Relaxed point defects in Ca3GeO (Pnma)

Each is one defect in a periodic cell, named by the atoms that it adds and removes. Nearby atoms may have rearranged, and its site needn't be the most stable one. Unless it was free, the lattice is the bulk crystal's, which may come from another functional.

One O vacancy (Ca48Ge16O15, charge +1, atomic moments summing to 0.3 μB), loosely relaxed in r2SCAN:
79
Lattice="-13.2975 0 0 -6.6487 9.4128 6.6693 -6.6487 9.4128 -6.6693" pbc="T T T"
Ca -15.041 9.225 -5.089
Ca -8.465 9.184 -5.032
Ca -11.749 9.233 -4.91
Ca -18.328 9.194 -4.848
Ca -16.641 11.774 -3.607
Ca -9.965 11.775 -3.619
Ge -13.334 7.05 -3.352
Ge -6.696 7.082 -3.37
O -9.98 4.709 -3.337
O -16.626 9.411 -3.33
O -9.987 9.413 -3.333
Ge -19.904 11.745 -3.348
Ge -13.256 11.768 -3.338
Ca -16.586 7.053 -3.038
Ca -10.003 7.055 -3.039
Ca -14.882 4.504 -1.763
Ca -8.233 4.522 -1.754
Ca -14.876 9.619 -1.757
Ca -8.227 9.603 -1.752
Ca -21.521 13.921 -1.764
Ca -14.895 13.886 -1.754
Ca -11.552 4.496 -1.591
Ca -4.898 4.506 -1.575
Ca -18.186 9.611 -1.554
Ca -11.548 9.626 -1.572
Ca -18.21 13.926 -1.589
Ca -11.547 13.878 -1.586
Ca -13.28 7.063 -0.294
Ca -6.63 7.063 -0.283
Ca -13.282 16.383 -0.306
Ca -19.926 16.471 -0.265
O -6.655 0.001 -0.002
Ge -9.957 2.332 0.004
Ge -3.239 2.328 -0.012
O -13.303 4.717 0
O -6.653 4.708 -0.002
Ge -10.003 7.049 0.012
Ge -16.664 7.05 0.016
O -13.304 9.414 -0.004
O -6.655 9.415 -0.003
Ge -16.58 11.779 -0.01
Ge -9.923 11.774 -0.01
O -19.955 14.12 -0.003
O -13.304 14.109 -0.007
Ge -23.347 16.502 0.014
Ge -16.627 16.487 0.004
Ca -13.312 2.445 0.313
Ca -6.663 2.357 0.262
Ca -19.96 11.766 0.278
Ca -13.314 11.763 0.299
Ca -15.049 4.947 1.592
Ca -8.389 4.902 1.592
Ca -15.049 9.201 1.579
Ca -8.411 9.215 1.558
Ca -21.702 14.324 1.579
Ca -15.044 14.329 1.599
Ca -11.712 4.941 1.746
Ca -18.373 9.224 1.741
Ca -11.733 9.206 1.75
Ca -18.368 14.304 1.741
Ca -5.079 4.903 1.752
Ca -11.725 14.326 1.757
Ca -16.588 11.775 3.041
Ca -10.013 11.774 3.04
O -9.98 4.708 3.332
O -3.33 4.708 3.333
Ge -13.337 7.058 3.341
O -16.62 9.416 3.331
O -9.983 9.416 3.322
O -9.98 14.12 3.332
Ge -6.682 7.077 3.352
Ge -19.897 11.749 3.371
Ge -13.249 11.777 3.357
Ca -16.625 7.055 3.616
Ca -9.958 7.054 3.611
Ca -8.281 9.631 4.841
Ca -14.849 9.595 4.897
Ca -18.133 9.645 5.037
Ca -11.557 9.598 5.093

One Ca vacancy (Ca47Ge16O16, charge -2), relaxed in r2SCAN:
79
Lattice="-13.2975 0 0 -6.6487 9.4128 6.6693 -6.6487 9.4128 -6.6693" pbc="T T T"
O -19.933 9.417 -6.659
O -13.294 9.414 -6.662
Ca -15.043 9.271 -5.082
Ca -8.378 9.28 -5.073
Ca -18.366 9.165 -4.927
Ca -11.709 9.249 -4.936
Ca -16.772 11.838 -3.674
Ca -9.959 11.769 -3.592
O -16.62 4.712 -3.327
O -9.968 4.709 -3.329
Ge -6.667 7.037 -3.341
Ge -13.32 7.073 -3.322
O -16.643 9.421 -3.349
O -9.984 9.413 -3.35
Ge -19.996 11.68 -3.274
Ge -13.256 11.744 -3.331
O -23.25 14.115 -3.326
O -16.563 14.103 -3.3
Ca -16.608 7.058 -3.087
Ca -9.983 7.062 -3.122
Ca -8.176 4.54 -1.811
Ca -14.889 9.549 -1.752
Ca -18.342 13.974 -1.834
Ca -14.93 13.974 -1.775
Ca -14.865 4.565 -1.692
Ca -8.274 9.538 -1.706
Ca -4.895 4.534 -1.581
Ca -18.219 9.604 -1.6
Ca -11.577 9.566 -1.607
Ca -21.628 13.928 -1.643
Ca -11.61 13.944 -1.635
Ca -11.473 4.568 -1.414
Ca -6.651 7.053 -0.201
Ca -19.929 16.474 -0.237
Ca -13.3 16.466 -0.247
Ge -9.872 2.278 -0.079
O -13.336 4.694 -0.063
Ge -9.93 7.165 -0.067
Ge -3.3 2.337 -0.008
O -6.663 4.703 -0.009
Ge -16.643 7.041 0.015
Ca -13.109 6.993 -0.041
O -19.938 9.412 0.009
O -13.294 9.413 0.007
Ge -16.614 11.778 0.001
Ge -9.973 11.776 0.026
O -19.96 14.121 -0.014
O -13.309 14.122 -0.01
Ge -23.3 16.446 0.008
Ge -16.647 16.481 -0.027
Ca -6.666 2.359 0.244
Ca -19.927 11.767 0.204
Ca -13.362 11.775 0.186
Ca -13.168 2.423 0.329
Ca -8.583 4.864 1.495
Ca -15.041 9.221 1.58
Ca -8.364 9.236 1.619
Ca -21.645 14.297 1.645
Ca -15.053 14.293 1.566
Ca -14.758 4.867 1.744
Ca -5.035 4.872 1.72
Ca -18.349 9.244 1.733
Ca -11.711 9.387 1.742
Ca -18.346 14.27 1.721
Ca -11.7 14.253 1.727
Ca -16.653 11.77 3.127
Ca -9.925 11.776 3.151
Ge -6.666 7.055 3.32
O -16.629 9.415 3.323
O -9.979 9.413 3.325
Ge -19.914 11.756 3.32
Ge -13.253 11.776 3.313
Ca -10.154 6.988 3.367
Ge -13.355 7.161 3.369
Ca -16.595 7.054 3.54
Ca -8.246 9.542 4.942
Ca -14.869 9.573 4.907
Ca -11.553 9.539 5.08
Ca -18.215 9.581 5.069

One interstitial O atom (Ca48Ge16O17, charge -2), loosely relaxed in r2SCAN:
81
Lattice="-13.2975 0 0 -6.6487 9.4128 6.6693 -6.6487 9.4128 -6.6693" pbc="T T T"
O -19.95 9.445 -6.591
Ca -14.996 9.157 -5.053
Ca -11.669 9.151 -4.985
Ca -8.357 9.402 -5.009
Ca -18.31 9.446 -4.94
Ge -6.667 7.05 -3.557
Ca -16.372 11.847 -3.604
Ca -10.209 11.837 -3.602
Ge -19.936 11.792 -3.393
Ge -13.317 7.042 -3.328
O -16.604 9.44 -3.344
O -9.994 9.433 -3.339
Ge -13.286 11.755 -3.262
Ca -16.775 7.048 -3.174
Ca -9.833 7.047 -3.145
Ca -8.33 4.339 -1.677
Ca -14.934 4.629 -1.721
Ca -11.611 4.606 -1.661
Ca -14.927 9.47 -1.722
Ca -8.318 9.753 -1.684
Ca -21.588 13.816 -1.693
Ca -14.898 14.161 -1.681
Ca -4.915 4.318 -1.623
Ca -11.608 9.493 -1.65
Ca -18.204 9.772 -1.619
Ca -18.256 13.81 -1.635
Ca -11.646 14.123 -1.624
Ca -6.578 7.044 -0.767
Ca -19.945 16.464 -0.319
O -6.643 4.635 -0.124
Ge -16.555 7.04 -0.1
Ca -13.293 7.047 -0.149
Ge -10.098 7.046 -0.08
O -19.937 9.468 -0.12
O -6.649 0.011 -0.003
Ge -9.985 2.322 -0.014
Ge -3.287 2.321 -0.007
O -13.305 4.699 -0.015
O -13.306 9.393 -0.009
Ge -16.585 11.788 -0.002
Ge -9.977 11.774 -0.011
O -19.951 14.09 -0.001
Ca -13.321 2.354 0.075
Ca -13.322 11.736 0.075
O -13.303 14.055 0.076
Ge -23.228 16.464 0.081
Ge -16.679 16.464 0.062
Ca -13.272 16.458 0.167
Ca -6.663 2.392 0.423
Ca -19.957 11.71 0.421
O -6.714 7.049 1.311
Ca -15.026 4.807 1.623
Ca -8.19 5.326 1.626
Ca -8.2 8.771 1.613
Ca -15.04 9.289 1.617
Ca -21.645 14.355 1.624
Ca -11.621 4.786 1.662
Ca -5.161 5.31 1.685
Ca -18.461 8.776 1.682
Ca -11.627 9.311 1.671
Ca -14.999 14.109 1.664
Ca -11.658 14.068 1.719
Ca -18.311 14.36 1.678
Ca -16.857 11.671 3.063
Ca -9.728 11.659 3.063
O -16.635 4.74 3.33
O -9.969 4.747 3.335
Ge -13.318 7.046 3.299
O -9.964 9.344 3.334
O -16.635 9.358 3.335
Ge -13.287 11.729 3.283
O -16.641 14.074 3.327
O -9.963 14.065 3.326
Ge -19.94 11.759 3.406
Ca -16.436 7.049 3.693
Ca -10.217 7.046 3.675
Ge -6.576 7.056 3.977
Ca -18.292 9.388 5.049
Ca -8.246 9.351 4.987
Ca -14.934 9.694 4.972
Ca -11.603 9.697 5.035

One interstitial O atom (Ca48Ge16O17, charge -1, atomic moments summing to 0.5 μB), loosely relaxed in r2SCAN:
81
Lattice="-13.2975 0 0 -6.6487 9.4128 6.6693 -6.6487 9.4128 -6.6693" pbc="T T T"
O -19.949 9.427 -6.63
Ca -14.992 9.146 -5.049
Ca -11.662 9.146 -4.994
Ca -18.311 9.398 -4.953
Ca -8.344 9.362 -5.006
Ca -16.41 11.819 -3.622
Ca -10.17 11.815 -3.628
Ge -6.669 7.049 -3.511
Ge -19.938 11.785 -3.388
Ge -13.313 7.047 -3.337
O -16.611 9.43 -3.347
O -9.988 9.427 -3.344
Ge -13.287 11.781 -3.265
Ca -16.761 7.046 -3.146
Ca -9.857 7.047 -3.129
Ca -8.319 4.369 -1.681
Ca -14.937 4.614 -1.717
Ca -11.618 4.583 -1.669
Ca -14.933 9.485 -1.72
Ca -11.613 9.515 -1.664
Ca -8.316 9.727 -1.683
Ca -21.584 13.812 -1.694
Ca -14.932 14.078 -1.671
Ca -4.935 4.359 -1.637
Ca -18.227 9.738 -1.632
Ca -18.269 13.806 -1.648
Ca -11.626 14.048 -1.635
Ca -6.616 7.047 -0.638
Ca -19.942 16.459 -0.335
Ca -13.287 7.048 -0.183
O -6.647 4.661 -0.086
Ge -16.571 7.049 -0.064
Ge -10.067 7.048 -0.06
O -19.943 9.434 -0.086
O -6.65 0.006 -0.005
Ge -9.98 2.332 -0.014
Ge -3.295 2.328 -0.016
O -13.301 4.7 -0.016
O -13.301 9.396 -0.016
Ge -16.594 11.778 -0.013
Ge -9.981 11.77 -0.016
O -19.949 14.088 -0.005
O -13.301 14.081 0.039
Ge -16.649 16.462 0.046
Ca -13.321 2.356 0.114
Ca -13.322 11.74 0.116
Ge -23.27 16.46 0.052
Ca -13.28 16.461 0.101
Ca -6.662 2.388 0.41
Ca -19.961 11.707 0.41
O -6.689 7.046 1.53
Ca -15.011 4.824 1.625
Ca -8.225 5.252 1.641
Ca -8.228 8.844 1.638
Ca -15.016 9.273 1.622
Ca -21.637 14.364 1.625
Ca -11.626 4.801 1.661
Ca -5.108 5.239 1.681
Ca -18.407 8.857 1.684
Ca -11.628 9.296 1.664
Ca -14.988 14.148 1.667
Ca -11.658 14.112 1.712
Ca -18.309 14.365 1.672
Ca -16.819 11.69 3.042
Ca -9.763 11.684 3.047
O -16.63 4.73 3.327
O -9.963 4.736 3.329
Ge -13.311 7.049 3.29
O -16.63 9.364 3.328
O -9.964 9.353 3.33
Ge -13.29 11.731 3.285
O -16.638 14.078 3.324
O -9.963 14.074 3.322
Ge -19.938 11.738 3.401
Ca -16.425 7.047 3.699
Ca -10.206 7.045 3.688
Ge -6.6 7.051 3.81
Ca -8.282 9.433 4.997
Ca -18.273 9.463 5.037
Ca -14.933 9.698 4.974
Ca -11.618 9.703 5.024

One interstitial Ge atom (Ca48Ge17O16, charge +2), loosely relaxed in r2SCAN:
81
Lattice="-13.2975 0 0 -6.6487 9.4128 6.6693 -6.6487 9.4128 -6.6693" pbc="T T T"
O -19.915 9.398 -6.658
O -13.337 9.4 -6.66
Ca -8.336 9.338 -5.051
Ca -11.641 9.353 -5.029
Ca -18.36 9.102 -4.813
Ca -14.911 9.09 -4.831
Ca -9.965 11.738 -3.439
Ge -13.291 7.033 -3.317
Ge -6.659 7.027 -3.309
Ca -9.989 7.107 -3.299
O -9.977 9.416 -3.348
Ge -19.936 11.725 -3.309
Ge -13.317 11.725 -3.308
O -16.627 14.08 -3.328
O -9.977 14.08 -3.32
O -16.626 9.248 -3.145
Ca -16.633 6.951 -3.049
Ca -16.618 11.681 -3.045
Ca -11.758 4.809 -1.892
Ca -8.23 4.829 -1.856
Ca -8.287 9.447 -1.686
Ca -11.643 9.461 -1.664
Ca -11.644 13.985 -1.666
Ca -18.347 14.077 -1.731
Ca -14.951 14.089 -1.686
Ca -14.997 4.497 -1.599
Ca -4.99 4.487 -1.635
Ca -18.276 9.377 -1.559
Ca -14.952 9.368 -1.584
Ca -21.651 14 -1.624
Ge -9.989 2.801 -1.015
Ca -19.98 16.481 -0.198
Ca -13.259 16.479 -0.198
Ca -13.287 7.001 -0.064
Ca -6.651 7.001 -0.059
Ge -16.624 16.508 -0.05
Ge -3.329 2.309 0.021
O -13.269 4.652 -0.009
O -6.685 4.652 -0.008
Ge -9.976 7.01 -0.027
O -13.291 9.368 0.028
O -6.663 9.367 0.029
Ge -9.978 11.731 -0.008
Ge -16.627 11.752 -0.04
O -19.964 14.118 -0.024
O -13.288 14.117 -0.022
Ge -23.273 16.456 0.017
Ca -13.242 2.315 0.15
Ca -6.728 2.316 0.148
Ge -16.624 6.989 0.074
Ca -19.904 11.744 0.126
Ca -13.359 11.744 0.127
Ge -9.979 1.761 0.932
Ca -18.251 14.299 1.535
Ca -11.588 4.721 1.632
Ca -8.335 9.281 1.644
Ca -14.957 14.308 1.581
Ca -8.323 4.731 1.678
Ca -4.979 4.738 1.669
Ca -14.935 4.754 1.708
Ca -18.323 9.245 1.721
Ca -14.954 9.232 1.696
Ca -11.644 9.292 1.668
Ca -21.574 14.219 1.712
Ca -11.638 14.21 1.675
Ca -16.619 11.812 2.901
O -16.626 14.231 3.148
Ca -9.967 11.734 3.153
Ge -13.297 7.027 3.321
Ge -6.657 7.022 3.322
O -16.627 9.395 3.324
O -9.978 9.395 3.324
Ge -19.942 11.749 3.313
Ge -13.314 11.75 3.311
Ca -9.984 7.046 3.447
O -9.976 14.053 3.362
Ca -16.635 7.021 3.48
Ca -18.262 9.509 5.005
Ca -14.97 9.506 4.981
Ca -11.63 9.512 5.006
Ca -8.302 9.498 4.983

One interstitial Ge atom (Ca48Ge17O16, charge +4), loosely relaxed in r2SCAN:
81
Lattice="-13.2975 0 0 -6.6487 9.4128 6.6693 -6.6487 9.4128 -6.6693" pbc="T T T"
Ca -15.028 9.403 -5.082
Ca -8.378 9.389 -5.064
Ca -11.69 9.199 -4.946
Ca -18.355 9.279 -4.941
Ca -10.059 11.779 -3.544
Ge -6.683 7.057 -3.4
Ca -16.783 11.73 -3.399
Ge -19.94 11.77 -3.365
O -9.966 4.713 -3.322
Ge -13.266 7.057 -3.282
Ca -9.841 7.06 -3.254
O -16.614 9.406 -3.347
O -9.969 9.409 -3.321
Ge -13.272 11.77 -3.342
O -16.658 14.058 -3.301
Ca -16.559 7.061 -3.206
Ca -8.193 4.465 -1.766
Ca -14.874 4.564 -1.751
Ca -8.21 9.652 -1.754
Ca -21.535 13.917 -1.762
Ca -14.89 9.552 -1.738
Ca -11.609 9.571 -1.655
Ca -14.934 13.95 -1.723
Ca -11.594 4.553 -1.643
Ca -4.869 4.588 -1.601
Ca -18.186 9.528 -1.618
Ca -18.229 14.011 -1.577
Ca -11.537 13.999 -1.566
Ca -6.473 7.063 -0.461
Ca -20.049 16.474 -0.201
O -6.604 4.635 -0.056
Ca -13.415 7.063 -0.132
O -19.905 9.475 -0.053
Ge -10.001 2.33 -0.039
Ge -3.288 2.355 -0.015
O -13.274 4.721 -0.005
Ge -16.644 7.06 -0.009
O -13.276 9.406 -0.005
Ge -16.591 11.753 -0.016
Ge -9.99 11.769 -0.029
O -19.952 14.131 -0.004
O -13.308 14.13 -0.019
Ge -23.319 16.471 -0.015
Ge -16.626 16.471 0.022
Ca -13.386 16.475 -0.006
O -19.948 18.816 -0.002
Ca -6.438 2.313 0.109
Ge -9.904 7.071 0.092
Ca -19.764 11.807 0.111
Ca -13.273 2.356 0.16
Ca -13.278 11.771 0.154
Ca -8.38 4.271 1.587
Ca -15.042 4.775 1.58
Ca -15.024 9.345 1.596
Ca -8.368 9.79 1.604
Ca -21.691 14.134 1.574
Ca -15.043 14.142 1.586
Ca -5.053 4.866 1.693
Ge -8.2 7.02 1.723
Ca -18.325 9.271 1.672
Ca -11.719 14.247 1.743
Ca -18.351 14.32 1.733
Ca -11.723 4.782 1.771
Ca -11.718 9.343 1.761
Ca -16.704 11.761 3.131
O -3.347 4.723 3.32
Ge -13.308 7.059 3.305
O -16.64 9.404 3.32
Ge -19.923 11.752 3.324
Ge -13.285 11.752 3.3
Ca -10.117 11.803 3.258
O -23.26 14.128 3.323
Ge -6.61 7.09 3.438
O -10.007 9.47 3.368
Ca -16.45 7.065 3.5
Ca -10.201 7.068 3.683
Ca -14.896 9.616 4.923
Ca -8.296 9.589 4.969
Ca -18.199 9.533 5.09
Ca -11.59 9.521 5.078
O -6.659 9.41 6.656

One interstitial Ge atom (Ca48Ge17O16, charge -2), relaxed in r2SCAN:
81
Lattice="-13.2975 0 0 -6.6487 9.4128 6.6693 -6.6487 9.4128 -6.6693" pbc="T T T"
O -19.937 9.441 -6.617
Ca -15.115 9.425 -5.162
Ca -8.493 9.402 -5.231
Ca -11.798 9.226 -4.885
Ca -18.448 9.634 -4.829
Ca -16.753 7.059 -3.464
Ca -10.169 11.795 -3.533
Ge -13.317 7.06 -3.358
Ge -6.666 7.06 -3.362
O -10.001 9.425 -3.389
Ge -19.96 11.769 -3.365
Ge -13.314 11.781 -3.355
O -16.632 9.426 -3.335
O -23.211 14.085 -3.332
Ca -9.862 7.059 -3.237
Ca -16.474 11.795 -3.2
Ca -14.698 14.513 -1.985
Ca -8.184 4.469 -1.893
Ca -8.183 9.65 -1.894
Ca -14.836 4.872 -1.837
Ca -14.835 9.246 -1.839
Ca -21.431 13.881 -1.836
Ca -11.517 4.689 -1.559
Ca -11.517 9.431 -1.56
Ca -4.84 4.715 -1.489
Ca -18.138 9.405 -1.489
Ca -18.102 14.124 -1.531
Ca -11.384 14.068 -1.421
Ca -6.91 7.058 -0.333
Ca -13.483 2.322 -0.188
Ge -10.124 7.061 -0.165
Ca -13.483 11.795 -0.188
Ca -20.081 16.471 -0.152
O -6.696 4.674 -0.107
O -6.695 9.443 -0.106
Ge -9.988 2.353 -0.023
Ge -3.34 2.355 -0.028
O -13.343 4.693 -0.038
Ge -16.648 7.061 -0.026
O -13.342 9.423 -0.038
Ge -16.637 11.765 -0.027
Ge -9.987 11.764 -0.023
O -19.94 14.105 -0.015
Ge -16.635 16.472 -0.028
Ca -13.205 7.058 0.081
O -13.289 14.089 0.051
Ge -23.165 16.472 0.125
Ca -6.492 2.383 0.156
Ca -19.79 11.734 0.157
Ca -13.078 16.471 0.281
Ca -8.6 4.655 1.365
Ca -8.6 9.461 1.365
Ca -15.142 14.129 1.439
Ca -15.176 4.719 1.484
Ca -15.176 9.399 1.483
Ca -21.763 14.106 1.508
Ca -11.853 4.489 1.782
Ca -11.853 9.631 1.783
Ca -11.797 13.897 1.84
Ca -18.445 14.306 1.784
Ca -5.285 5.109 1.927
Ca -18.581 9.01 1.929
Ge -7.518 7.056 2.466
Ca -10.293 7.058 3.071
Ca -16.817 11.735 3.136
O -10.072 4.671 3.28
Ge -13.315 7.06 3.309
O -16.56 9.447 3.337
O -10.071 9.445 3.279
Ge -19.962 11.751 3.313
Ge -13.312 11.764 3.305
O -16.65 14.105 3.282
O -9.983 14.104 3.336
Ca -9.825 11.734 3.469
Ca -16.325 7.059 3.56
Ge -5.816 7.059 4.153
Ca -8.047 9.018 4.685
Ca -14.78 9.65 4.832
Ca -11.453 9.407 5.137
Ca -18.032 9.465 5.249
O -13.291 9.425 6.654

One interstitial Ge atom (Ca48Ge17O16, charge -1, atomic moments summing to 0.5 μB), relaxed in r2SCAN:
81
Lattice="-13.2975 0 0 -6.6487 9.4128 6.6693 -6.6487 9.4128 -6.6693" pbc="T T T"
O -19.944 9.443 -6.623
Ca -8.492 9.416 -5.227
Ca -15.112 9.451 -5.158
Ca -11.79 9.231 -4.892
Ca -18.449 9.633 -4.836
Ca -10.157 11.791 -3.543
Ca -16.786 7.059 -3.445
Ge -13.318 7.059 -3.359
Ge -6.669 7.059 -3.364
O -10.001 9.421 -3.383
Ge -19.963 11.763 -3.364
Ge -13.315 11.775 -3.357
Ca -9.84 7.059 -3.261
O -16.631 9.422 -3.338
O -23.211 14.08 -3.34
Ca -16.482 11.792 -3.19
Ca -14.707 14.502 -1.976
Ca -8.181 4.478 -1.885
Ca -8.181 9.64 -1.885
Ca -14.841 4.875 -1.828
Ca -14.841 9.243 -1.83
Ca -21.435 13.88 -1.838
Ca -11.518 4.661 -1.562
Ca -11.518 9.459 -1.562
Ca -4.842 4.698 -1.493
Ca -18.14 9.421 -1.494
Ca -18.107 14.114 -1.532
Ca -11.401 14.031 -1.442
Ca -6.855 7.059 -0.332
Ca -13.493 2.325 -0.183
Ca -13.494 11.793 -0.183
Ca -20.067 16.472 -0.173
O -6.688 4.674 -0.097
Ge -10.085 7.06 -0.134
O -6.687 9.444 -0.097
Ge -9.991 2.351 -0.026
Ge -3.342 2.353 -0.028
O -13.335 4.697 -0.037
Ge -16.646 7.06 -0.033
O -13.335 9.421 -0.037
Ge -16.639 11.765 -0.028
Ge -9.99 11.766 -0.025
O -19.944 14.109 -0.015
O -13.296 14.088 0.046
Ge -16.639 16.471 -0.022
Ca -6.489 2.381 0.146
Ca -13.212 7.059 0.104
Ca -19.785 11.738 0.146
Ge -23.2 16.471 0.088
Ca -13.127 16.472 0.279
Ca -8.584 4.62 1.386
Ca -8.583 9.498 1.387
Ca -15.142 14.114 1.442
Ca -15.172 4.707 1.481
Ca -15.171 9.411 1.481
Ca -21.761 14.079 1.511
Ca -11.846 4.481 1.788
Ca -11.846 9.637 1.788
Ca -11.799 13.898 1.833
Ca -18.439 14.301 1.778
Ca -5.274 5.094 1.923
Ca -18.571 9.025 1.924
Ge -7.544 7.057 2.459
Ca -10.306 7.059 3.116
Ca -16.805 11.741 3.128
O -10.069 4.667 3.289
Ge -13.317 7.059 3.306
O -10.067 9.45 3.288
O -16.561 9.453 3.329
Ge -19.963 11.757 3.311
Ge -13.314 11.769 3.306
O -16.65 14.11 3.287
O -9.981 14.109 3.332
Ca -16.319 7.059 3.513
Ca -9.833 11.739 3.48
Ge -5.789 7.062 4.158
Ca -8.056 9.028 4.694
Ca -14.785 9.651 4.831
Ca -11.458 9.418 5.137
Ca -18.049 9.499 5.228
O -13.296 9.422 6.655

One interstitial Ca atom (Ca49Ge16O16, charge +2), loosely relaxed in r2SCAN:
81
Lattice="-13.2975 0 0 -6.6487 9.4128 6.6693 -6.6487 9.4128 -6.6693" pbc="T T T"
O -13.272 9.409 -6.667
O -19.706 9.403 -6.475
Ca -17.369 9.348 -5.949
Ca -8.556 9.217 -5.204
Ca -11.614 9.241 -5.023
Ca -14.671 9.217 -4.823
Ca -19.145 9.327 -4.11
O -16.812 9.405 -3.577
Ca -16.595 11.789 -3.611
Ca -9.939 11.776 -3.589
O -9.963 9.409 -3.371
Ge -13.296 11.73 -3.355
Ge -6.765 6.86 -3.282
Ge -13.283 7.059 -3.322
Ge -19.978 11.839 -3.251
Ca -16.669 7.05 -3.165
Ca -9.946 7.053 -3.085
Ca -8.234 4.532 -1.76
Ca -14.882 13.968 -1.751
Ca -11.583 4.545 -1.65
Ca -14.918 4.551 -1.706
Ca -11.611 9.598 -1.685
Ca -21.574 13.97 -1.691
Ca -4.931 4.496 -1.628
Ca -14.91 9.578 -1.647
Ca -8.347 9.607 -1.629
Ca -18.226 13.946 -1.629
Ca -11.57 13.902 -1.642
Ca -18.085 9.672 -1.403
Ca -6.631 7.061 -0.289
Ca -19.936 16.466 -0.28
Ca -13.258 7.059 -0.244
Ca -13.204 16.46 -0.201
Ge -9.87 2.461 -0.131
Ge -23.15 16.289 -0.089
Ge -3.276 2.324 -0.02
O -13.282 4.702 0.003
O -6.622 4.714 -0.005
Ge -16.619 7.09 -0.05
Ge -9.972 7.081 -0.01
O -19.91 9.425 -0.007
O -13.292 9.413 -0.028
Ge -9.955 11.746 -0.007
Ge -16.561 11.785 -0.026
O -19.916 14.122 0.004
O -13.272 14.121 -0.021
Ge -16.62 16.472 -0.044
Ca -13.297 2.37 0.244
Ca -6.655 2.364 0.218
Ca -19.975 11.786 0.244
Ca -13.295 11.765 0.222
Ca -14.992 4.917 1.629
Ca -8.35 4.926 1.577
Ca -18.266 9.182 1.643
Ca -8.3 9.22 1.641
Ca -11.62 9.26 1.649
Ca -21.612 14.273 1.642
Ca -15.015 14.283 1.577
Ca -11.675 4.918 1.703
Ca -5.028 4.897 1.706
Ca -14.938 9.228 1.657
Ca -11.668 14.206 1.698
Ca -18.314 14.316 1.695
Ca -16.58 11.784 3.054
Ca -9.955 11.763 3.074
O -16.621 4.709 3.306
O -9.962 4.707 3.3
Ge -13.296 7.083 3.31
Ge -6.639 7.093 3.348
O -16.628 9.422 3.299
O -9.95 9.414 3.327
Ge -13.259 11.75 3.31
Ge -19.96 11.786 3.324
O -23.269 14.121 3.325
O -16.626 14.121 3.301
Ca -9.982 7.06 3.548
Ca -16.605 7.06 3.577
Ca -18.466 9.651 4.687
Ca -14.895 9.612 4.93
Ca -11.63 9.597 4.983
Ca -8.337 9.574 4.95

O in place of one Ge atom (Ca48Ge15O17, charge +2), relaxed in r2SCAN:
80
Lattice="-13.2975 0 0 -6.6487 9.4128 6.6693 -6.6487 9.4128 -6.6693" pbc="T T T"
O -13.301 9.423 -6.656
Ca -8.45 9.115 -5.14
Ca -15.1 9.305 -5.125
Ca -18.412 9.206 -4.869
Ca -11.759 9.283 -4.821
O -20.811 10.951 -3.99
Ca -9.732 11.74 -3.702
Ge -13.323 7.046 -3.356
Ca -16.438 11.78 -3.435
O -9.971 4.69 -3.307
Ge -6.635 7.055 -3.317
O -16.634 9.428 -3.308
O -9.984 9.377 -3.318
Ge -13.273 11.764 -3.34
O -16.615 14.126 -3.317
Ca -16.54 7.035 -3.145
Ca -10.028 7.057 -2.982
Ca -8.001 9.686 -2.052
Ca -14.74 9.523 -1.812
Ca -5.04 4.6 -1.723
Ca -11.642 13.805 -1.737
Ca -11.691 4.362 -1.642
Ca -14.985 4.462 -1.602
Ca -8.363 4.503 -1.618
Ca -14.93 14.027 -1.637
Ca -18.184 14.211 -1.577
Ca -11.401 9.691 -1.503
Ca -21.71 14.188 -1.535
Ca -17.991 9.366 -1.402
Ca -13.193 7.057 -0.33
Ca -13.2 16.491 -0.321
Ca -6.739 7.075 -0.22
Ge -3.358 2.37 -0.073
O -19.912 9.464 -0.075
Ge -16.672 11.79 -0.112
Ca -19.951 16.511 -0.1
O -13.293 0.007 0.005
O -6.654 4.704 -0.007
Ge -16.645 7.055 -0.014
Ge -9.987 7.062 0.044
O -13.271 9.409 0.006
Ge -9.822 11.836 -0.041
O -19.922 14.135 -0.004
O -13.271 14.119 -0.008
Ge -16.65 16.435 -0.035
Ge -23.274 16.499 0.023
O -13.309 4.678 0.092
Ca -6.602 2.347 0.218
Ge -10.017 2.391 0.16
Ca -19.873 11.797 0.306
Ca -13.373 11.764 0.25
Ca -13.519 2.3 0.603
Ca -8.473 9.356 1.429
Ca -15.085 9.173 1.545
Ca -4.95 4.839 1.628
Ca -11.509 4.98 1.589
Ca -14.999 5.161 1.637
Ca -11.577 14.314 1.602
Ca -8.253 4.842 1.698
Ca -21.547 14.218 1.744
Ca -18.258 14.332 1.716
Ca -14.909 14.398 1.711
Ca -18.461 9.249 1.841
Ca -11.778 9.203 1.813
Ca -16.581 11.769 2.99
Ca -10.054 11.765 3.119
O -16.562 4.712 3.32
Ge -6.665 7.042 3.3
O -16.638 9.433 3.341
O -9.966 9.43 3.311
Ge -13.329 11.736 3.317
Ge -19.917 11.777 3.307
O -9.968 14.109 3.333
Ge -13.297 6.963 3.383
Ca -9.831 7.107 3.501
Ca -16.779 7.101 3.626
Ca -14.86 9.545 4.899
Ca -8.169 9.639 4.868
Ca -11.492 9.517 5.146
Ca -18.188 9.77 5.16
